Relaxed point defects in MgSiGa2N4 (Pmn21)

Each is one defect in a periodic cell, named by the atoms that it adds and removes. Nearby atoms may have rearranged, and its site needn't be the most stable one. Unless it was free, the lattice is the bulk crystal's, which may come from another functional.

N in place of one Si atom (Ga16Mg8N33Si7, charge -4, atomic moments summing to 0.7 μB), loosely relaxed in r2SCAN:
64
Lattice="6.4034 5.3871 -5.0908 6.4034 -5.3871 -5.0908 -6.4034 5.3871 -5.0908" pbc="T T T"
N 6.532 4.111 -13.38
N 5.234 6.175 -12.819
Ga 8.07 3.524 -12.703
Ga 4.895 3.648 -12.737
N 6.43 1.07 -10.942
N 4.64 3.637 -10.763
N 1.792 3.684 -10.758
N 1.835 9.02 -10.8
N 3.236 0.726 -10.667
N 9.614 0.707 -10.663
N 8.248 3.62 -10.745
N 3.152 6.147 -10.623
Mg 6.454 4.736 -10.431
Ga 4.799 1.803 -10.17
Ga 8.049 1.787 -10.162
Mg 0.033 4.545 -10.157
Mg 0.041 9.933 -10.157
Ga 1.627 1.806 -10.105
Si 3.228 4.465 -10.146
Ga 1.616 7.201 -10.117
N 3.253 -1.065 -8.412
N 9.605 -1.105 -8.433
N 3.279 4.375 -8.416
N 1.611 1.853 -8.277
N -1.701 1.977 -8.302
N 5.001 1.754 -8.218
N 7.833 1.77 -8.219
N 1.526 7.01 -8.183
N -1.423 7.07 -8.192
N 6.443 -0.706 -8.105
N 0.035 4.667 -8.078
N 6.433 4.671 -8.134
Ga 8.029 3.63 -7.652
Ga 4.856 -1.756 -7.626
Ga 8.028 -1.785 -7.594
Mg 9.558 0.798 -7.622
Mg 3.162 0.867 -7.636
Si 6.418 0.972 -7.603
Ga 1.64 3.557 -7.629
Ga 4.85 3.611 -7.643
Ga -1.569 3.692 -7.569
Mg 3.276 6.217 -7.648
Mg -3.188 6.276 -7.645
Si 0.037 6.344 -7.602
N -0.609 0.915 -6.52
N 6.405 -4.333 -5.86
N 6.431 1.076 -5.863
N 4.675 -1.734 -5.685
N 1.795 3.622 -5.676
N 4.65 3.631 -5.695
N 3.303 0.734 -5.565
N -1.733 3.685 -5.631
Ga 4.798 -3.592 -5.1
Si 3.251 -0.919 -5.063
Ga 1.458 1.656 -5.128
Ga -1.548 1.788 -5.116
Si 3.21 4.397 -5.075
Si -3.174 4.454 -5.059
Mg 0.059 4.521 -5.111
Ga 4.82 1.8 -5.037
N 3.216 -0.993 -3.325
N -1.393 1.785 -3.111
N 1.488 1.788 -2.991
Si 0.05 0.973 -2.522

Mg in place of one N atom (Ga16Mg9N31Si8, charge +1), loosely relaxed in r2SCAN:
64
Lattice="6.4034 5.3871 -5.0908 6.4034 -5.3871 -5.0908 -6.4034 5.3871 -5.0908" pbc="T T T"
N 6.38 4.774 -13.061
Ga 4.786 3.668 -12.702
Ga 8.013 3.669 -12.725
N 6.4 1.145 -10.939
N 1.798 3.664 -10.764
N 3.109 0.731 -10.695
N 8.126 3.645 -10.745
N 4.717 3.674 -10.716
Mg 6.492 5.089 -10.728
N 1.76 9.035 -10.739
N 3.175 6.134 -10.649
Ga 4.629 1.711 -10.268
Ga 8.188 1.693 -10.31
Ga 1.533 1.828 -10.2
Ga 1.611 7.185 -10.168
Si 3.218 4.458 -10.149
Mg 0 9.976 -10.149
Mg 6.416 3.059 -9.432
N 3.202 -0.983 -8.434
N 9.607 -0.969 -8.423
N -1.571 1.895 -8.431
N 3.195 4.342 -8.415
N 5.005 1.856 -8.29
N 7.794 1.86 -8.316
N 1.31 1.839 -8.218
N 6.414 4.668 -8.166
N -1.414 7.224 -8.2
N 1.429 7.221 -8.217
N 6.418 -0.68 -8.141
N 0.004 4.744 -8.123
Mg 3.253 6.301 -7.835
Ga 4.829 -1.749 -7.711
Mg 3.151 0.95 -7.651
Mg 9.573 0.937 -7.663
Si -0.221 1.145 -7.694
Ga -1.603 3.706 -7.693
Ga 8.009 -1.728 -7.624
Si 6.403 0.979 -7.633
Ga 1.572 3.668 -7.608
Ga 8.07 3.706 -7.561
Si 0.006 6.417 -7.612
Ga 4.759 3.701 -7.53
N 6.383 -4.331 -5.945
N 6.434 1.095 -5.907
N 4.602 -1.733 -5.773
N 1.783 3.618 -5.672
N -1.778 3.699 -5.739
N 3.252 6.061 -5.727
N 3.322 0.756 -5.588
N 4.661 3.641 -5.623
Ga -1.511 1.798 -5.34
Ga 4.774 -3.57 -5.242
Si 3.21 -0.906 -5.107
Mg 6.394 -0.829 -5.15
Ga 1.587 1.693 -5.062
Ga 4.835 1.793 -5.068
Si -3.21 4.444 -5.078
Si 3.202 4.417 -5.08
Mg 0.021 4.544 -5.136
N 3.197 -0.974 -3.362
N -1.363 1.805 -3.295
N 1.494 1.836 -3.059
Mg 3.21 0.922 -2.619
Si 0.044 1.004 -2.614

Mg in place of one N atom (Ga16Mg9N31Si8, charge +3), loosely relaxed in r2SCAN:
64
Lattice="6.4034 5.3871 -5.0908 6.4034 -5.3871 -5.0908 -6.4034 5.3871 -5.0908" pbc="T T T"
N 6.403 4.728 -13.256
Ga 4.765 3.622 -12.795
Ga 8.042 3.622 -12.794
Mg 6.4 5.124 -11.188
N 6.404 1.11 -10.981
N 1.844 3.726 -10.8
N 4.764 3.707 -10.77
N 8.042 3.705 -10.77
N 3.205 0.709 -10.745
N 9.601 0.709 -10.745
N 1.839 8.99 -10.708
N 3.311 6.174 -10.64
Ga 4.724 1.724 -10.283
Ga 8.083 1.727 -10.283
Ga 1.763 1.901 -10.285
Si 3.279 4.49 -10.163
Ga 1.65 7.15 -10.166
Mg 6.4 3.323 -9.392
Si -0.001 1.026 -8.577
N 3.225 -0.976 -8.419
N 9.58 -0.976 -8.42
N 3.194 4.353 -8.429
N -1.462 1.834 -8.33
N 1.462 1.834 -8.329
N 5.01 1.878 -8.306
N 7.795 1.878 -8.306
N -1.432 7.179 -8.23
N 1.43 7.18 -8.231
N 6.403 -0.663 -8.126
N 0 4.704 -8.135
N 6.403 4.656 -7.838
Mg 3.194 0.938 -7.656
Mg 9.612 0.939 -7.657
Mg 3.204 6.269 -7.739
Ga 4.822 -1.697 -7.633
Ga 7.984 -1.697 -7.633
Si 6.403 1.01 -7.64
Ga -1.563 3.654 -7.638
Ga 1.563 3.654 -7.638
Si 0 6.38 -7.639
Ga 4.688 3.656 -7.502
Ga 8.117 3.655 -7.504
N 6.403 1.116 -5.899
N 4.56 -1.661 -5.709
N -1.73 3.634 -5.681
N 1.73 3.633 -5.681
N 6.403 -4.299 -5.616
N 4.565 3.602 -5.617
N 3.092 0.785 -5.548
Mg 6.403 4.39 -5.302
Ga 4.64 -3.486 -5.195
Si 3.123 -0.899 -5.073
Mg 6.404 -0.82 -5.139
Ga 4.752 1.762 -5.074
Si -3.155 4.43 -5.064
Si 3.155 4.43 -5.064
Mg 0 4.58 -5.126
Ga -1.47 1.824 -4.999
Ga 1.467 1.822 -5
N 3.209 -1.035 -3.339
N -1.408 1.808 -3.01
N 1.406 1.808 -3.011
Mg 3.198 0.882 -2.649
Si -0.001 0.981 -2.403

Mg in place of one N atom (Ga16Mg9N31Si8, charge +5), loosely relaxed in r2SCAN:
64
Lattice="6.4034 5.3871 -5.0908 6.4034 -5.3871 -5.0908 -6.4034 5.3871 -5.0908" pbc="T T T"
N 6.412 4.701 -13.26
Ga 8.007 3.472 -12.853
Ga 4.797 3.635 -12.739
N 6.39 1.085 -10.994
N 4.616 3.644 -10.797
N 8.07 3.745 -10.82
N 9.54 0.751 -10.707
N 1.75 3.696 -10.731
N 1.818 8.968 -10.739
N 3.214 0.721 -10.615
N 3.216 6.115 -10.645
Ga 4.788 1.773 -10.239
Ga 7.982 1.765 -10.201
Ga 1.749 1.879 -10.245
Ga 1.57 7.125 -10.2
Si 3.211 4.434 -10.139
Mg 6.313 3.918 -9.752
Si -0.09 0.97 -8.696
N 9.564 -1.058 -8.424
N 3.19 -1.04 -8.404
N 3.168 4.29 -8.408
N -1.506 1.801 -8.339
N 7.851 1.809 -8.256
N 5.058 1.878 -8.308
N 1.408 7.077 -8.27
N 1.393 1.71 -8.205
N -1.45 7.158 -8.239
N 6.385 -0.676 -8.133
N -0.034 4.638 -8.094
Mg 3.352 0.949 -7.854
N 6.397 4.667 -7.865
Mg 9.615 0.871 -7.66
Si 6.417 1.01 -7.656
Mg 3.149 6.185 -7.665
Ga 4.821 -1.69 -7.613
Ga -1.599 3.603 -7.641
Ga 1.535 3.599 -7.622
Ga 8.065 3.598 -7.561
Mg -3.155 6.221 -7.576
Si -0.031 6.324 -7.636
Ga 7.95 -1.651 -7.55
Ga 4.724 3.617 -7.543
Mg 1.209 0.246 -6.637
N 6.364 1.082 -5.913
N 4.565 -1.659 -5.704
N -1.768 3.605 -5.673
N 1.725 3.647 -5.665
N 6.369 -4.315 -5.582
N 3.036 0.775 -5.626
N 4.545 3.617 -5.646
Mg 6.394 4.347 -5.318
Ga 4.565 -3.468 -5.184
Si 3.146 -0.919 -5.051
Mg 6.361 -0.824 -5.087
Ga 4.801 1.796 -5.075
Si -3.207 4.426 -5.053
Si 3.165 4.486 -5.062
Mg -0.027 4.566 -5.125
Ga -1.909 1.911 -4.87
Ga 1.956 2.072 -4.696
N 3.187 -1.019 -3.331
N -1.423 1.777 -3.023
N 1.426 1.799 -2.919
Si -0.012 0.962 -2.387

Mg in place of one N atom (Ga16Mg9N31Si8, charge -1), loosely relaxed in r2SCAN:
64
Lattice="6.4034 5.3871 -5.0908 6.4034 -5.3871 -5.0908 -6.4034 5.3871 -5.0908" pbc="T T T"
N 6.278 4.487 -13.164
Ga 7.967 3.627 -12.751
Mg 3.262 6.301 -12.769
Ga 4.739 3.516 -12.664
N 6.413 1.043 -11.007
N 8.174 3.608 -10.801
N 1.788 9.018 -10.778
N 4.547 3.571 -10.736
N 1.676 3.666 -10.715
N 3.162 6.117 -10.7
N 9.59 0.746 -10.605
Ga 1.949 1.474 -10.225
Ga 4.778 1.73 -10.191
Ga 7.99 1.781 -10.186
Mg 6.363 4.434 -10.172
Ga 1.612 7.185 -10.179
Mg 0.003 9.938 -10.161
Si 3.148 4.442 -10.13
Mg 0.466 2.73 -9.033
N 3.189 -1.02 -8.466
N 3.308 4.524 -8.403
N 9.608 -1.02 -8.333
N -1.255 1.782 -8.256
N 7.817 1.774 -8.25
N -1.44 7.116 -8.279
N 4.921 1.775 -8.247
N -0.032 4.645 -8.214
N 1.421 7.145 -8.244
N 6.371 -0.684 -8.071
N 6.421 4.67 -8.091
Mg 2.865 0.995 -7.758
Si 6.365 1.018 -7.654
Si -0.012 6.316 -7.671
Ga 7.971 -1.753 -7.585
Ga 4.78 -1.73 -7.648
Ga -1.607 3.626 -7.58
Ga 4.816 3.639 -7.632
Ga 7.984 3.61 -7.623
Mg 3.191 6.329 -7.606
Si 0.157 0.741 -7.495
Ga 1.93 3.52 -7.392
N 6.41 -4.315 -5.877
N 6.374 1.225 -5.933
N -2.954 5.918 -5.878
N -0.063 0.944 -5.751
N 4.63 -1.752 -5.693
N -1.737 3.513 -5.658
N 4.592 3.677 -5.668
N 3.167 0.735 -5.549
N 1.75 3.709 -5.468
Mg 6.329 -0.638 -5.318
Ga 4.762 -3.633 -5.135
Si 3.182 -0.971 -5.103
Ga 1.543 1.788 -5.087
Ga 4.741 1.835 -5.118
Si -3.146 4.37 -5.123
Mg -0.036 4.542 -5.086
Ga -1.641 1.695 -5.026
Si 3.199 4.464 -4.968
N 3.192 -1.14 -3.371
N -1.44 1.802 -3.089
N 1.416 1.787 -3.117
Mg 3.204 0.813 -2.769
Si -0.007 0.98 -2.514

Mg in place of one N atom (Ga16Mg9N31Si8, charge -3), loosely relaxed in r2SCAN:
64
Lattice="6.4034 5.3871 -5.0908 6.4034 -5.3871 -5.0908 -6.4034 5.3871 -5.0908" pbc="T T T"
N 6.322 4.591 -13.133
Ga 4.743 3.648 -12.666
Ga 7.972 3.651 -12.746
Mg 3.256 6.287 -12.737
N 6.386 1.049 -11.027
N 4.501 3.607 -10.75
N 8.19 3.627 -10.782
N 1.567 3.969 -10.792
N 1.81 9.019 -10.758
N 9.5 0.708 -10.69
N 3.217 6.159 -10.663
Ga 4.739 1.757 -10.207
Ga 7.968 1.78 -10.217
Mg 6.347 4.462 -10.203
Ga 1.644 7.194 -10.173
Si 3.08 4.46 -10.132
Mg 0.036 9.993 -10.144
Ga 1.979 1.3 -9.47
Mg 0.286 2.942 -9.414
N 3.266 -1.149 -8.437
N 9.575 -0.995 -8.392
N 3.225 4.424 -8.415
N -0.282 4.793 -8.395
N -1.373 1.779 -8.292
N 5.057 1.805 -8.296
N 7.884 1.761 -8.267
N 1.379 7.163 -8.251
N -1.48 7.248 -8.211
N 6.361 -0.68 -8.089
N 6.414 4.651 -8.098
Si 6.438 1.037 -7.685
Mg 3.131 6.243 -7.676
Si -0.076 6.341 -7.698
Ga 4.842 -1.847 -7.636
Ga 7.973 -1.759 -7.57
Si 0.224 0.952 -7.62
Ga 1.97 2.913 -7.599
Ga -1.596 3.623 -7.614
Ga 4.766 3.632 -7.643
Ga 7.962 3.599 -7.598
Mg 3.381 0.755 -7.484
N 6.388 1.365 -5.974
N 6.309 -4.305 -5.871
N -0.001 0.956 -5.818
N 4.642 -1.816 -5.669
N -1.704 3.524 -5.684
N 4.604 3.714 -5.667
N -3.01 5.939 -5.725
N 1.747 3.618 -5.572
Mg 6.198 -0.458 -5.396
N 3.317 0.671 -5.403
Ga 4.67 -3.736 -5.141
Ga -1.571 1.707 -5.067
Ga 1.613 1.748 -5.111
Si -3.111 4.357 -5.104
Mg 0.01 4.522 -5.146
Si 3.217 -1.013 -5.016
Ga 4.778 1.921 -5.032
Si 3.138 4.43 -5.043
N 3.15 -1.138 -3.303
N -1.434 1.727 -3.127
N 1.415 1.77 -3.109
Mg 3.193 0.832 -2.638
Si -0.001 0.956 -2.481

Mg in place of one N atom (Ga16Mg9N31Si8, charge +2, atomic moments summing to 0.6 μB), loosely relaxed in r2SCAN:
64
Lattice="6.4034 5.3871 -5.0908 6.4034 -5.3871 -5.0908 -6.4034 5.3871 -5.0908" pbc="T T T"
N 6.39 4.765 -13.069
Ga 4.782 3.658 -12.71
Ga 8.02 3.659 -12.724
N 6.402 1.146 -10.947
N 9.669 0.697 -10.782
N 1.806 3.658 -10.783
N 3.113 0.721 -10.713
N 4.716 3.668 -10.725
N 8.108 3.66 -10.742
Mg 6.452 5.063 -10.712
N 3.188 6.139 -10.672
N 1.757 9.029 -10.744
Ga 4.632 1.704 -10.282
Ga 8.178 1.699 -10.305
Ga 1.561 1.826 -10.216
Si 3.223 4.459 -10.161
Ga 1.604 7.182 -10.171
Mg 0.001 9.961 -10.162
Mg 6.405 3.044 -9.427
N 3.203 -0.99 -8.435
N 9.605 -0.979 -8.427
N -1.516 1.876 -8.354
N 3.194 4.361 -8.426
N 5.006 1.855 -8.298
N 7.793 1.857 -8.313
N 1.369 1.843 -8.235
N 6.411 4.677 -8.189
N -1.424 7.217 -8.21
N 1.428 7.216 -8.221
N 6.41 -0.684 -8.14
N 0.001 4.739 -8.125
Mg 3.238 6.301 -7.797
Ga 4.822 -1.74 -7.687
Mg 3.184 0.939 -7.675
Mg 9.574 0.934 -7.675
Si -0.119 1.117 -7.74
Ga -1.597 3.708 -7.677
Ga 7.999 -1.726 -7.638
Si 6.402 0.976 -7.633
Ga 1.577 3.686 -7.631
Ga 8.067 3.701 -7.563
Si 0.002 6.414 -7.62
Ga 4.75 3.7 -7.546
N 6.392 -4.326 -5.933
N 6.417 1.088 -5.903
N 4.597 -1.731 -5.746
N 1.781 3.648 -5.689
N -1.778 3.685 -5.728
N 3.263 0.759 -5.597
N 4.655 3.642 -5.639
Ga 4.791 -3.564 -5.198
Ga -1.571 1.82 -5.232
Si 3.194 -0.916 -5.097
Mg 6.4 -0.833 -5.148
Ga 1.643 1.79 -5.076
Ga 4.822 1.795 -5.074
Si -3.215 4.438 -5.08
Si 3.211 4.432 -5.08
Mg 0.009 4.56 -5.137
N 3.2 -0.987 -3.358
N -1.385 1.808 -3.246
N 1.458 1.825 -3.118
Mg 3.197 0.915 -2.63
Si 0.022 0.996 -2.597

Mg in place of one N atom (Ga16Mg9N31Si8, charge +4, atomic moments summing to 0.5 μB), loosely relaxed in r2SCAN:
64
Lattice="6.4034 5.3871 -5.0908 6.4034 -5.3871 -5.0908 -6.4034 5.3871 -5.0908" pbc="T T T"
N 6.403 4.726 -13.244
Ga 4.761 3.616 -12.794
Ga 8.045 3.617 -12.793
Mg 6.403 5.084 -11.181
N 6.403 1.108 -10.979
N 1.84 3.714 -10.799
N 4.764 3.713 -10.77
N 8.042 3.713 -10.77
N 3.197 0.72 -10.733
N 9.609 0.72 -10.733
N 3.273 6.161 -10.659
N 1.832 8.992 -10.713
Ga 4.725 1.726 -10.283
Ga 8.081 1.726 -10.283
Ga 1.75 1.898 -10.277
Si 3.274 4.477 -10.163
Ga 1.616 7.157 -10.165
Mg 6.403 3.302 -9.387
Si -0.001 1.019 -8.556
N 3.228 -0.985 -8.423
N 9.577 -0.985 -8.423
N 3.193 4.354 -8.432
N -1.459 1.827 -8.313
N 1.458 1.827 -8.313
N 5.012 1.876 -8.31
N 7.794 1.876 -8.31
N -1.431 7.177 -8.231
N 1.43 7.177 -8.231
N 6.403 -0.668 -8.13
N -0.001 4.701 -8.132
N 6.403 4.656 -7.863
Mg 3.206 0.934 -7.676
Mg 9.6 0.934 -7.677
Ga 1.561 3.654 -7.65
Mg 3.187 6.255 -7.711
Ga 4.826 -1.686 -7.625
Ga 7.98 -1.686 -7.625
Si 6.403 1.007 -7.647
Ga -1.562 3.654 -7.65
Si -0.001 6.378 -7.636
Ga 4.689 3.652 -7.51
Ga 8.117 3.652 -7.51
N 6.403 1.106 -5.907
N 4.562 -1.673 -5.709
N -1.74 3.644 -5.69
N 1.74 3.644 -5.69
N 6.403 -4.293 -5.647
N 3.129 0.774 -5.568
N 4.571 3.606 -5.622
Mg 6.403 4.402 -5.307
Ga 4.653 -3.489 -5.187
Si 3.129 -0.91 -5.072
Mg 6.403 -0.825 -5.136
Ga 4.787 1.77 -5.074
Si -3.174 4.447 -5.064
Si 3.173 4.447 -5.064
Mg 0 4.578 -5.127
Ga -1.692 1.892 -4.946
Ga 1.691 1.892 -4.947
N 3.21 -1.033 -3.341
N -1.412 1.803 -3.034
N 1.41 1.804 -3.034
Mg 3.215 0.868 -2.621
Si -0.001 0.97 -2.425

Mg in place of one N atom (Ga16Mg9N31Si8, charge -2, atomic moments summing to 0.5 μB), loosely relaxed in r2SCAN:
64
Lattice="6.4034 5.3871 -5.0908 6.4034 -5.3871 -5.0908 -6.4034 5.3871 -5.0908" pbc="T T T"
N 6.299 4.553 -13.17
Mg 3.293 6.333 -12.769
Ga 4.741 3.611 -12.657
Ga 7.961 3.649 -12.746
N 6.395 1.032 -11.03
N 8.17 3.603 -10.793
N 1.795 9.011 -10.773
N 4.529 3.592 -10.737
N 1.633 3.764 -10.726
N 3.182 6.139 -10.695
N 9.59 0.74 -10.621
Ga 4.755 1.739 -10.223
Ga 7.986 1.766 -10.21
Mg 6.355 4.442 -10.183
Ga 1.62 7.182 -10.174
Mg 0.002 9.907 -10.161
Ga 1.846 1.425 -10.054
Si 3.124 4.457 -10.125
Mg 0.432 3.007 -9.046
N 3.214 -1.069 -8.465
N 3.273 4.49 -8.408
N -0.267 4.799 -8.389
N 9.593 -0.976 -8.332
N -1.212 1.814 -8.27
N 4.968 1.755 -8.295
N 7.844 1.753 -8.269
N -1.48 7.227 -8.237
N 1.397 7.162 -8.245
N 6.401 4.635 -8.099
N 6.366 -0.699 -8.044
Ga 4.787 -1.792 -7.652
Mg 3.039 0.883 -7.656
Si 6.391 1.023 -7.679
Si -0.067 6.354 -7.704
Ga 7.985 -1.767 -7.576
Ga 4.768 3.6 -7.631
Ga 7.955 3.585 -7.615
Ga -1.61 3.653 -7.589
Mg 3.158 6.289 -7.619
Si 0.268 0.827 -7.525
Ga 2.067 3.195 -7.36
N 6.377 1.301 -5.965
N 6.415 -4.363 -5.891
N -0.033 0.951 -5.763
N -3.024 5.94 -5.817
N 4.621 -1.812 -5.701
N -1.726 3.533 -5.665
N 4.598 3.691 -5.651
N 3.249 0.675 -5.467
Mg 6.246 -0.576 -5.446
N 1.762 3.675 -5.449
Ga 4.795 -3.677 -5.124
Si 3.197 -1.02 -5.063
Ga 1.592 1.749 -5.092
Ga 4.751 1.862 -5.075
Si -3.143 4.366 -5.12
Mg -0.009 4.529 -5.097
Ga -1.611 1.702 -5.044
Si 3.189 4.465 -4.972
N 3.152 -1.172 -3.339
N -1.436 1.758 -3.099
N 1.422 1.766 -3.115
Mg 3.21 0.805 -2.738
Si 0.002 0.943 -2.521

Mg in place of one Ga atom (Ga15Mg9N32Si8, charge -1), relaxed in r2SCAN:
64
Lattice="6.4034 5.3871 -5.0908 6.4034 -5.3871 -5.0908 -6.4034 5.3871 -5.0908" pbc="T T T"
N 6.403 4.662 -13.201
Ga 4.812 3.612 -12.718
Ga 7.994 3.613 -12.73
N 6.413 1.069 -10.975
N 4.62 3.627 -10.773
N 8.182 3.625 -10.778
N 1.765 3.713 -10.797
N 1.784 9.014 -10.775
N 3.273 0.687 -10.689
N 9.589 0.729 -10.66
N 3.215 6.137 -10.661
Mg 1.614 1.781 -10.196
Ga 4.78 1.768 -10.186
Ga 8.015 1.781 -10.175
Si 3.182 4.443 -10.183
Mg 6.398 4.516 -10.219
Ga 1.617 7.169 -10.184
N 3.206 -1.064 -8.431
N 9.608 -1.055 -8.43
N 3.198 4.34 -8.43
N -1.428 1.759 -8.223
N 1.431 1.758 -8.159
N 4.975 1.768 -8.23
N 7.829 1.764 -8.226
N -1.427 7.154 -8.233
N 1.425 7.152 -8.234
N 6.395 -0.719 -8.13
N -0.004 4.666 -8.113
N 6.402 4.652 -8.134
Mg 3.191 0.863 -7.684
Mg 9.607 0.859 -7.664
Mg 3.199 6.249 -7.667
Ga 4.814 -1.78 -7.632
Ga 7.992 -1.77 -7.614
Si 0.015 0.97 -7.608
Si 6.397 0.962 -7.627
Ga -1.589 3.603 -7.63
Ga 1.589 3.59 -7.637
Ga 4.808 3.614 -7.638
Ga 7.99 3.614 -7.628
Si -0.001 6.35 -7.625
N 6.332 -4.37 -5.902
N -0.008 1.038 -5.858
N 6.399 1.069 -5.884
N 4.627 -1.76 -5.682
N -1.759 3.6 -5.686
N 1.77 3.628 -5.676
N 4.62 3.624 -5.687
N 3.202 0.727 -5.568
Ga 4.797 -3.619 -5.089
Si 3.203 -0.958 -5.079
Mg 6.408 -0.856 -5.125
Ga -1.606 1.774 -5.079
Ga 1.602 1.777 -5.082
Ga 4.787 1.782 -5.088
Si -3.175 4.432 -5.091
Si 3.196 4.43 -5.078
Mg -0.003 4.533 -5.133
Mg 6.403 4.537 -5.124
N 3.201 -1.061 -3.337
N -1.438 1.767 -3.144
N 1.415 1.762 -3.128
Mg 3.199 0.859 -2.565
Si -0.022 0.953 -2.518

Mg in place of one Si atom (Ga16Mg9N32Si7, charge -2), relaxed in r2SCAN:
64
Lattice="6.4034 5.3871 -5.0908 6.4034 -5.3871 -5.0908 -6.4034 5.3871 -5.0908" pbc="T T T"
N 6.403 4.419 -13.301
Ga 4.836 3.57 -12.741
Ga 7.969 3.57 -12.741
N 6.403 1.06 -10.977
N 4.615 3.604 -10.777
N 8.19 3.605 -10.777
N 1.777 3.667 -10.792
N 1.788 8.996 -10.79
N 3.209 0.711 -10.689
N 9.596 0.711 -10.689
N 3.208 6.126 -10.669
Ga 1.631 1.806 -10.164
Ga 4.779 1.766 -10.182
Ga 8.026 1.766 -10.182
Si 3.211 4.446 -10.173
Mg 6.402 4.512 -10.209
Ga 1.618 7.158 -10.176
N 3.194 -1.067 -8.433
N 9.611 -1.067 -8.434
N 3.239 4.389 -8.436
N -1.627 1.864 -8.297
N 1.625 1.863 -8.297
N 4.985 1.759 -8.236
N 7.821 1.76 -8.236
N -1.446 7.086 -8.235
N 1.443 7.086 -8.235
N 6.403 -0.717 -8.14
N -0.001 4.649 -8.105
N 6.403 4.655 -8.084
Mg 3.202 0.859 -7.67
Mg 9.603 0.859 -7.67
Mg 3.216 6.257 -7.663
Ga 4.808 -1.76 -7.632
Ga 7.997 -1.76 -7.634
Mg -0.001 0.939 -7.646
Si 6.403 0.96 -7.632
Ga -1.627 3.605 -7.647
Ga 1.625 3.605 -7.649
Ga 4.804 3.608 -7.64
Ga 8.001 3.608 -7.639
Si -0.001 6.325 -7.632
N 6.402 -4.316 -5.864
N 6.403 1.054 -5.888
N 4.625 -1.72 -5.7
N 0 1.023 -5.667
N -1.777 3.632 -5.679
N 1.775 3.632 -5.681
N 4.615 3.61 -5.7
N 3.194 0.739 -5.578
Mg -0.001 4.515 -5.154
Ga 4.77 -3.581 -5.073
Si 3.191 -0.941 -5.082
Mg 6.403 -0.866 -5.102
Ga -1.585 1.776 -5.065
Ga 1.584 1.777 -5.065
Ga 4.784 1.771 -5.085
Si -3.2 4.425 -5.084
Si 3.199 4.424 -5.085
Mg 6.403 4.516 -5.131
N 3.163 -0.999 -3.345
N -1.435 1.786 -3.091
N 1.434 1.786 -3.091
Mg 3.185 0.87 -2.573
Si -0.001 0.971 -2.519

Ga in place of one N atom (Ga17Mg8N31Si8, charge +2), loosely relaxed in r2SCAN:
64
Lattice="6.4034 5.3871 -5.0908 6.4034 -5.3871 -5.0908 -6.4034 5.3871 -5.0908" pbc="T T T"
N 6.403 4.634 -13.187
Ga 4.768 3.725 -12.685
Ga 8.037 3.724 -12.684
N 6.403 1.086 -11.035
N 1.791 9.047 -10.785
N 3.215 0.734 -10.676
N 9.59 0.735 -10.678
N 1.743 3.61 -10.743
N 4.595 3.661 -10.746
N 8.213 3.661 -10.745
N 3.165 6.115 -10.621
Ga 1.608 1.741 -10.164
Ga 4.765 1.805 -10.208
Ga 8.041 1.805 -10.207
Mg 6.404 4.514 -10.198
Ga 1.615 7.225 -10.172
Si 3.161 4.434 -10.137
N 3.233 -1.025 -8.423
N 9.572 -1.027 -8.427
N 3.144 4.316 -8.388
Ga -0.018 4.558 -8.441
N 4.962 1.808 -8.277
N 7.841 1.808 -8.277
N -1.479 1.588 -8.212
N 1.473 1.594 -8.213
N -1.485 7.316 -8.231
N 1.483 7.315 -8.231
N 6.402 4.666 -8.119
N 6.403 -0.701 -8.029
Ga 4.766 -1.836 -7.675
Ga 8.04 -1.838 -7.677
Si 6.402 1.076 -7.684
Mg -3.161 6.249 -7.657
Mg 3.157 6.248 -7.658
Si -0.001 6.69 -7.676
Mg 3.285 0.822 -7.633
Mg 9.517 0.818 -7.633
Si -0.002 0.895 -7.594
Ga 4.824 3.637 -7.624
Ga 7.979 3.637 -7.623
Ga -1.795 3.296 -7.481
Ga 1.786 3.304 -7.488
N 6.402 -4.346 -5.854
Mg 6.407 -0.786 -5.891
N -0.002 1.049 -5.861
N 6.403 1.213 -5.943
N 4.61 3.66 -5.695
N 4.664 -1.774 -5.646
N -1.776 3.588 -5.606
N 1.773 3.589 -5.611
N 3.236 0.729 -5.53
Ga 4.793 -3.647 -5.073
Ga 4.787 1.837 -5.082
Si -3.205 4.454 -5.067
Mg -0.002 4.541 -5.104
Si 3.203 4.454 -5.07
Mg 6.402 4.512 -5.1
Si 3.241 -0.952 -5.044
Ga -1.612 1.717 -5.031
Ga 1.609 1.718 -5.034
N 3.258 -1.07 -3.295
N -1.436 1.725 -3.104
N 1.432 1.725 -3.106
Si -0.001 0.943 -2.495
